Relaxed structures: Fm-3m SrF2(110) on Ima2 Sr2In2O5(100)

3 cells of SrF2(110) on 2 of Sr2In2O5(100), with [001] along [001]; the film is strained by +0.8% and −1.1% in the plane and +0.2% along its normal. The learned potential PET-MAD placed the film on the substrate, for up to three pairs of terminations. DFT then relaxed up to 6 Å on each side of the interface, with the rest of the substrate held and the rest of the film rigid, and the same atoms of each slab alone.

The interface (54 F, 24 In, 60 O and 51 Sr atoms), relaxed in r2SCAN+rVV10:
189
Lattice="5.8194 0 0 0 12.1175 0 0 0 56" pbc="T T F"
O 2.901 3.75 7.228
O 2.901 9.808 7.228
In 2.843 5.621 7.562
In 2.843 11.68 7.562
O 2.644 0.558 9.246
O 2.644 6.617 9.246
O 5.486 2.569 9.438
O 5.486 8.628 9.438
Sr 3.045 2.961 9.621
Sr 3.045 9.02 9.621
Sr 0.003 0.275 9.918
Sr 0.003 6.334 9.918
O 1.442 4.578 11.248
O 1.442 10.637 11.248
O 4.338 4.659 11.261
O 4.338 10.718 11.261
In 5.775 3.071 11.45
In 5.775 9.13 11.45
In 2.863 0.038 11.593
In 2.863 6.096 11.593
O 1.397 1.531 11.798
O 1.397 7.59 11.798
O 4.327 1.492 11.879
O 4.327 7.551 11.879
Sr 2.935 3.174 13.214
Sr 0.026 5.915 13.214
Sr 2.935 9.232 13.214
Sr 0.026 11.973 13.214
O 5.522 3.508 13.708
O 2.612 5.58 13.708
O 5.522 9.567 13.708
O 2.612 11.639 13.708
In 3.099 0.377 15.479
O 5.189 0.711 15.479
O 2.279 2.318 15.479
In 0.189 2.652 15.479
In 3.099 6.436 15.479
O 5.189 6.77 15.479
O 2.279 8.377 15.479
In 0.189 8.711 15.479
O 5.522 3.508 17.251
O 2.612 5.58 17.251
O 5.522 9.567 17.251
O 2.612 11.639 17.251
Sr 2.935 3.174 17.745
Sr 0.026 5.915 17.745
Sr 2.935 9.232 17.745
Sr 0.026 11.973 17.745
O 4.338 1.479 19.176
O 1.429 1.55 19.176
O 4.338 7.538 19.176
O 1.429 7.609 19.176
In 2.86 0 19.443
In 5.77 3.029 19.443
In 2.86 6.059 19.443
In 5.77 9.088 19.443
O 1.429 4.509 19.71
O 4.338 4.579 19.71
O 1.429 10.568 19.71
O 4.338 10.638 19.71
Sr 0.026 0.144 21.141
Sr 2.935 2.885 21.141
Sr 0.026 6.203 21.141
Sr 2.935 8.944 21.141
O 2.612 0.479 21.635
O 5.522 2.551 21.635
O 2.612 6.537 21.635
O 5.522 8.61 21.635
In 0.189 3.407 23.406
O 2.279 3.741 23.406
O 5.189 5.347 23.406
In 3.099 5.682 23.406
In 0.189 9.465 23.406
O 2.279 9.8 23.406
O 5.189 11.406 23.406
In 3.099 11.74 23.406
O 2.612 0.479 25.177
O 5.522 2.551 25.177
O 2.612 6.537 25.177
O 5.522 8.61 25.177
Sr 3.142 2.861 25.512
Sr 5.792 0.131 25.584
Sr 5.795 6.244 25.622
Sr 2.79 8.981 25.796
O 4.316 10.724 26.914
O 1.689 4.214 26.955
O 4.494 4.644 27.067
O 1.256 10.651 27.071
In 2.735 6.037 27.292
In 2.799 12.017 27.408
In 0.12 3.038 27.526
In 5.599 9.088 27.454
O 4.418 1.503 27.55
O 1.118 7.402 27.601
O 4.007 7.697 27.577
O 1.521 1.395 28.349
Sr 3.263 3.314 28.771
Sr 5.521 11.758 28.902
Sr 5.276 6.167 29.027
O 2.912 5.627 29.456
O 5.709 9.492 29.612
O 5.761 3.703 29.699
O 3.145 11.494 29.726
Sr 2.032 8.354 29.881
In 2.162 0.956 30.468
In 1.566 4.743 30.857
O 0.721 6.592 30.971
O 2.543 2.835 31.071
F 0.243 0.506 31.324
Sr 4.68 10.521 31.973
F 3.231 8.598 32.113
Sr 4.697 2.736 32.275
F 3.323 0.531 32.374
F 3.267 4.927 32.447
Sr 4.898 6.774 32.628
F 0.345 4.537 32.73
F 0.266 8.839 32.721
F 0.463 2.437 34.335
F 3.471 10.667 34.312
F 0.505 10.925 34.335
F 3.442 2.67 34.415
Sr 1.941 8.75 34.394
Sr 2.049 0.605 34.497
Sr 1.976 4.664 34.529
F 0.539 6.676 34.569
F 3.384 6.736 34.586
Sr 4.917 10.728 36.417
F 0.577 0.631 36.517
F 3.46 0.618 36.469
Sr 4.92 2.626 36.469
F 0.528 4.627 36.506
F 3.458 4.646 36.513
Sr 4.889 6.715 36.532
F 0.547 8.749 36.467
F 3.435 8.753 36.494
Sr 1.998 0.631 38.531
F 0.534 2.65 38.531
F 3.46 2.652 38.531
Sr 1.998 4.671 38.531
F 0.534 6.689 38.531
F 3.46 6.691 38.531
Sr 1.998 8.71 38.531
F 0.534 10.729 38.531
F 3.46 10.73 38.531
F 0.551 0.632 40.576
F 3.444 0.631 40.577
Sr 4.908 2.651 40.577
F 0.551 4.672 40.576
F 3.444 4.67 40.577
Sr 4.908 6.69 40.577
F 0.551 8.711 40.576
F 3.444 8.709 40.577
Sr 4.908 10.729 40.577
Sr 1.998 0.631 42.622
F 0.534 2.65 42.622
F 3.46 2.652 42.622
Sr 1.998 4.671 42.622
F 0.534 6.689 42.622
F 3.46 6.691 42.622
Sr 1.998 8.71 42.622
F 0.534 10.729 42.622
F 3.46 10.73 42.622
Sr 4.908 2.652 44.645
Sr 4.908 6.691 44.645
Sr 4.908 10.73 44.645
F 0.556 0.63 44.681
F 3.444 0.63 44.681
F 0.556 4.67 44.681
F 3.444 4.67 44.681
F 0.556 8.709 44.681
F 3.444 8.709 44.681
F 0.538 2.648 46.684
F 3.455 2.649 46.685
F 0.538 6.688 46.684
F 3.455 6.688 46.685
F 0.538 10.727 46.684
F 3.455 10.727 46.685
Sr 1.997 0.629 46.776
Sr 1.997 4.668 46.776
Sr 1.997 8.707 46.776
Sr 4.907 2.647 48.597
Sr 4.907 6.686 48.597
Sr 4.907 10.725 48.597
F 0.458 0.628 48.734
F 3.541 0.627 48.736
F 0.458 4.667 48.734
F 3.541 4.666 48.736
F 0.458 8.706 48.734
F 3.541 8.705 48.736

The strained slab of Fm-3m SrF2(110) alone (54 F and 27 Sr atoms), relaxed in r2SCAN+rVV10:
81
Lattice="5.8194 0 0 0 12.1175 0 0 0 30.24" pbc="T T F"
F 0.437 0.634 6.962
F 3.519 0.633 6.961
F 0.438 4.672 6.961
F 3.52 4.671 6.962
F 0.437 8.712 6.96
F 3.52 8.711 6.962
Sr 4.887 2.653 7.101
Sr 4.889 6.692 7.102
Sr 4.888 10.731 7.102
Sr 1.978 0.636 8.916
Sr 1.978 4.675 8.918
Sr 1.979 8.714 8.918
F 0.52 2.655 9.011
F 3.434 2.655 9.01
F 0.522 6.694 9.012
F 3.436 6.694 9.012
F 0.521 10.733 9.011
F 3.435 10.734 9.012
F 0.534 0.636 11.018
F 3.423 0.636 11.019
F 0.534 4.676 11.019
F 3.423 4.676 11.019
F 0.532 8.715 11.019
F 3.422 8.715 11.017
Sr 4.888 2.657 11.052
Sr 4.888 6.696 11.052
Sr 4.888 10.736 11.052
Sr 1.978 0.637 13.075
F 0.514 2.656 13.075
F 3.44 2.658 13.075
Sr 1.978 4.677 13.075
F 0.514 6.695 13.075
F 3.44 6.697 13.075
Sr 1.978 8.716 13.075
F 0.514 10.735 13.075
F 3.44 10.736 13.075
F 0.531 0.638 15.12
F 3.424 0.637 15.121
Sr 4.888 2.657 15.121
F 0.531 4.678 15.12
F 3.424 4.676 15.121
Sr 4.888 6.696 15.121
F 0.531 8.717 15.12
F 3.424 8.715 15.121
Sr 4.888 10.736 15.121
Sr 1.978 0.637 17.166
F 0.514 2.656 17.166
F 3.44 2.658 17.166
Sr 1.978 4.677 17.166
F 0.514 6.695 17.166
F 3.44 6.697 17.166
Sr 1.978 8.716 17.166
F 0.514 10.735 17.166
F 3.44 10.736 17.166
F 0.536 0.636 19.225
F 3.424 0.636 19.226
Sr 4.888 2.658 19.189
F 0.536 4.676 19.225
F 3.424 4.676 19.226
Sr 4.888 6.697 19.189
F 0.536 8.715 19.225
F 3.424 8.715 19.226
Sr 4.888 10.736 19.189
F 0.518 2.655 21.228
F 3.435 2.655 21.229
F 0.518 6.694 21.228
F 3.435 6.694 21.229
F 0.518 10.733 21.228
F 3.435 10.733 21.229
Sr 1.977 0.635 21.32
Sr 1.977 4.674 21.32
Sr 1.977 8.713 21.32
Sr 4.887 2.653 23.141
Sr 4.887 6.692 23.141
Sr 4.887 10.731 23.141
F 0.438 0.634 23.278
F 3.521 0.633 23.28
F 0.438 4.673 23.278
F 3.521 4.672 23.28
F 0.438 8.712 23.278
F 3.521 8.711 23.28
